Relaxed structures from a DFT study of SiH4 adsorbed on Ni-terminated δ-Ni2Si(100) (axes b < a < c)

They can include metastable forms and reference structures, such as a clean host or a free molecule. Learned potentials proposed many of the starting structures, and made any amorphous part.

A slab (H4Ni48Si25), relaxed in rev-vdW-DF2 with the first 32 atoms held:
77
Lattice="10.2355 0 0 -0.551 10.2207 0 0 0 22.5" pbc="T T F"
Ni 0.311 1.679 6
Ni 7.85 4.234 6
Ni 5.154 6.789 6
Ni 2.457 9.344 6
Ni 4.737 0.949 6.646
Ni 2.041 3.504 6.646
Ni 9.58 6.059 6.646
Ni 6.883 8.614 6.646
Si 9.008 0.055 6.872
Si 6.311 2.61 6.872
Si 3.615 5.165 6.872
Si 0.918 7.72 6.872
Si 2.542 1.332 7.232
Si -0.155 3.887 7.232
Si 7.384 6.443 7.232
Si 4.687 8.998 7.232
Ni 8.507 2.226 7.459
Ni 5.81 4.782 7.459
Ni 3.114 7.337 7.459
Ni 0.417 9.892 7.459
Ni 6.777 0.401 8.104
Ni 4.081 2.956 8.104
Ni 1.384 5.511 8.104
Ni 8.923 8.067 8.104
Ni 0.762 2.154 8.508
Ni 8.3 4.709 8.508
Ni 5.604 7.264 8.508
Ni 2.907 9.819 8.508
Ni 9.268 0.329 9.154
Ni 6.571 2.884 9.154
Ni 3.874 5.439 9.154
Ni 1.178 7.994 9.154
Si 2.301 3.779 9.344
Si 7.137 8.883 9.258
Si 4.992 1.23 9.357
Si 9.847 6.329 9.357
Si 8.726 2.468 9.785
Si 6.033 5.011 9.795
Si 3.33 7.572 9.795
Si 0.647 10.124 9.785
Ni 2.776 1.581 9.93
Ni 0.081 4.135 9.93
Ni 7.616 6.683 9.902
Ni 4.915 9.242 9.902
Ni 4.494 3.396 10.544
Ni 1.801 5.948 10.544
Ni 7.156 0.852 10.568
Ni 9.353 8.47 10.568
Ni 0.356 1.727 11.04
Ni 7.906 4.291 11.031
Ni 2.511 9.403 11.031
Ni 5.152 6.788 11.084
Ni 6.847 8.576 11.443
Ni 4.742 0.907 11.599
Ni 2.03 3.492 11.572
Ni 9.538 6.062 11.599
Si 8.996 0.042 11.978
Ni 8.474 2.231 12.214
Ni 5.807 4.701 12.239
Si 7.337 6.423 12.211
Ni 3.034 7.33 12.239
Si 4.67 8.95 12.211
Ni 0.423 9.86 12.214
Si 2.536 1.324 12.256
Si -0.163 3.881 12.256
Si 3.569 5.117 12.275
Si 6.237 2.467 12.363
Si 0.78 7.638 12.363
Ni 4.036 2.926 12.905
Ni 1.357 5.466 12.905
Ni 6.862 0.226 12.956
Ni 8.744 8.142 12.956
H 6.731 0.251 14.474
H 8.775 8.015 14.475
Si 7.41 9.172 14.593
H 6.506 8.218 15.304
H 8.161 9.966 15.613

A slab (H4Ni48Si25), relaxed in rev-vdW-DF2 with the first 32 atoms held:
77
Lattice="10.2355 0 0 -0.551 10.2207 0 0 0 22.5" pbc="T T F"
Ni 0.311 1.679 6
Ni 7.85 4.234 6
Ni 5.154 6.789 6
Ni 2.457 9.344 6
Ni 4.737 0.949 6.646
Ni 2.041 3.504 6.646
Ni 9.58 6.059 6.646
Ni 6.883 8.614 6.646
Si 9.008 0.055 6.872
Si 6.311 2.61 6.872
Si 3.615 5.165 6.872
Si 0.918 7.72 6.872
Si 2.542 1.332 7.232
Si -0.155 3.887 7.232
Si 7.384 6.443 7.232
Si 4.687 8.998 7.232
Ni 8.507 2.226 7.459
Ni 5.81 4.782 7.459
Ni 3.114 7.337 7.459
Ni 0.417 9.892 7.459
Ni 6.777 0.401 8.104
Ni 4.081 2.956 8.104
Ni 1.384 5.511 8.104
Ni 8.923 8.067 8.104
Ni 0.762 2.154 8.508
Ni 8.3 4.709 8.508
Ni 5.604 7.264 8.508
Ni 2.907 9.819 8.508
Ni 9.268 0.329 9.154
Ni 6.571 2.884 9.154
Ni 3.874 5.439 9.154
Ni 1.178 7.994 9.154
Si 4.993 1.228 9.319
Si 7.148 8.884 9.319
Si 2.296 3.782 9.357
Si 9.844 6.329 9.357
Si 8.75 2.483 9.723
Si 6.041 5.019 9.792
Si 3.346 7.582 9.79
Si 0.642 10.135 9.792
Ni 2.767 1.578 9.928
Ni 0.081 4.136 9.94
Ni 7.617 6.681 9.928
Ni 4.94 9.264 9.91
Ni 4.469 3.414 10.529
Ni 1.806 5.956 10.537
Ni 9.359 8.479 10.528
Ni 7.27 0.921 10.643
Ni 5.192 6.836 11.047
Ni 2.501 9.385 11.048
Ni 0.237 1.71 11.065
Ni 7.886 4.161 11.064
Ni 4.732 0.92 11.541
Ni 6.855 8.608 11.541
Ni 1.998 3.445 11.587
Ni 9.523 6.013 11.587
Si 8.945 0.001 12.145
Si 6.261 2.544 12.144
Ni 5.774 4.756 12.202
Ni 3.082 7.303 12.222
Si 4.672 8.982 12.235
Ni 0.393 9.855 12.203
Si 2.531 1.296 12.258
Si -0.187 3.854 12.268
Si 3.53 5.079 12.28
Si 7.349 6.43 12.258
Si 0.837 7.631 12.28
Ni 8.496 2.216 12.661
Ni 4.063 2.898 12.874
Ni 1.335 5.46 12.885
Ni 8.866 8.045 12.874
Ni 6.74 0.362 13.011
H 8.91 2.657 14.091
H 6.583 0.198 14.559
Si 7.77 1.449 14.726
H 8.757 0.727 15.582
H 6.995 2.393 15.583
